Relaxed crystal structures

Mg3BN3 (P63cm), no spin, relaxed in r2SCAN:
{"group": "P6_3cm", "cell": {"a": 6.12, "c": 16.013}, "sites": [["N", "6c", 0.3332, 0, 0], ["Mg", "6c", 0.3236, 0, 0.1272], ["Mg", "6c", 0.6564, 0, 0.3728], ["Mg", "2a", 0, 0, 0.4893], ["Mg", "4b", "1/3", "2/3", 0.006], ["B", "2a", 0, 0, 0.2573], ["N", "2a", 0, 0, 0.1737], ["N", "2a", 0, 0, 0.3409], ["B", "4b", "1/3", "2/3", 0.2459], ["N", "4b", "1/3", "2/3", 0.1623], ["N", "4b", "1/3", "2/3", 0.3295]]}

LiSrMgSiN3 (C2/m), relaxed in r2SCAN:
{"group": "C2/m", "cell": {"a": 5.738, "b": 9.937, "c": 6.121, "beta": 97.82}, "sites": [["Li", "4i", 0.203, 0, 0.4175], ["Sr", "4g", 0, 0.1866, 0], ["Mg", "4h", 0, 0.2595, 0.5], ["Si", "4i", 0.374, 0, 0.8183], ["N", "4i", 0.3151, 0, 0.1029], ["N", "8j", 0.2354, 0.357, 0.32]]}
